Relaxed point defects in ScAl2N3 (Immm)

Each is one defect in a periodic cell, named by the atoms that it adds and removes. Nearby atoms may have rearranged, and its site needn't be the most stable one. Unless it was free, the lattice is the bulk crystal's, which may come from another functional.

One N vacancy (Al32N47Sc16), relaxed in r2SCAN:
95
Lattice="5.9075 0 -8.5929 5.9075 0 8.5929 -5.9075 -8.8707 0" pbc="T T T"
N 2.95 -6.028 -6.475
N 2.95 -2.843 -6.475
N -0.001 -8.868 -6.444
Al 1.477 -7.375 -6.447
Al 4.437 -1.487 -6.439
N -1.477 -7.265 -4.296
N 1.477 -7.265 -4.308
Al -0.001 -5.927 -4.285
Al 2.955 -5.927 -4.285
N 1.477 -4.435 -4.318
N 4.431 -4.435 -4.296
Al 2.955 -2.944 -4.285
Al 5.906 -2.944 -4.308
N 4.431 -1.605 -4.296
N 7.384 -1.606 -4.285
Sc 5.91 0 -4.296
Sc 8.858 0 -4.296
Al -1.471 -7.384 -2.154
Al 1.477 -7.38 -2.151
Al 4.425 -7.384 -2.154
N 0.002 -6.036 -2.153
N 2.952 -6.036 -2.153
Sc 1.477 -4.435 -2.151
N 0.002 -2.835 -2.153
N 2.952 -2.835 -2.153
Al 1.477 -1.491 -2.151
Al 4.425 -1.487 -2.154
N -2.953 -8.868 -2.149
N 5.911 -6.028 -2.118
Sc -1.477 -4.435 -2.146
Sc 4.431 -4.435 -2.146
Sc 7.384 -4.435 -2.146
N 5.911 -2.843 -2.118
Al 7.384 -1.496 -2.146
N 5.907 -0.003 -2.149
N 8.862 -0.003 -2.149
Sc 0.003 -8.865 0
Sc 2.951 -8.865 0
N -1.46 -7.282 0
N 1.477 -7.272 0
N 4.414 -7.282 0
N -4.431 -7.249 0
Al -2.888 -5.98 0
Al 5.842 -5.98 0
Al 0.014 -5.93 0
Al 2.94 -5.93 0
N -1.462 -4.435 0
N 1.477 -4.435 0
N 4.415 -4.435 0
Al 0.014 -2.941 0
Al 2.94 -2.941 0
Al 5.842 -2.891 0
Al 8.927 -2.891 0
N 1.477 -1.599 0
N 4.414 -1.588 0
N 7.384 -1.621 0
N 10.355 -1.588 0
Sc 0.003 -0.005 0
Sc 2.951 -0.005 0
N -2.953 -8.868 2.149
N 5.911 -6.028 2.118
Sc -1.477 -4.435 2.146
Sc 4.431 -4.435 2.146
Sc 7.384 -4.435 2.146
N 5.911 -2.843 2.118
Al 7.384 -1.496 2.146
N 5.907 -0.003 2.149
N 8.862 -0.003 2.149
Al -1.471 -7.384 2.154
Al 1.477 -7.38 2.151
Al 4.425 -7.384 2.154
N 0.002 -6.036 2.153
N 2.952 -6.036 2.153
Sc 1.477 -4.435 2.151
N 0.002 -2.835 2.153
N 2.952 -2.835 2.153
Al 1.477 -1.491 2.151
Al 4.425 -1.487 2.154
N -1.477 -7.265 4.296
N 1.477 -7.265 4.308
Al -0.001 -5.927 4.285
Al 2.955 -5.927 4.285
N 1.477 -4.435 4.318
N 4.431 -4.435 4.296
Al 2.955 -2.944 4.285
Al 5.906 -2.944 4.308
N 4.431 -1.605 4.296
N 7.384 -1.606 4.285
Sc 5.91 0 4.296
Sc 8.858 0 4.296
N -0.001 -8.868 6.444
Al 1.477 -7.375 6.447
Al 4.437 -1.487 6.439
N 2.95 -6.028 6.475
N 2.95 -2.843 6.475
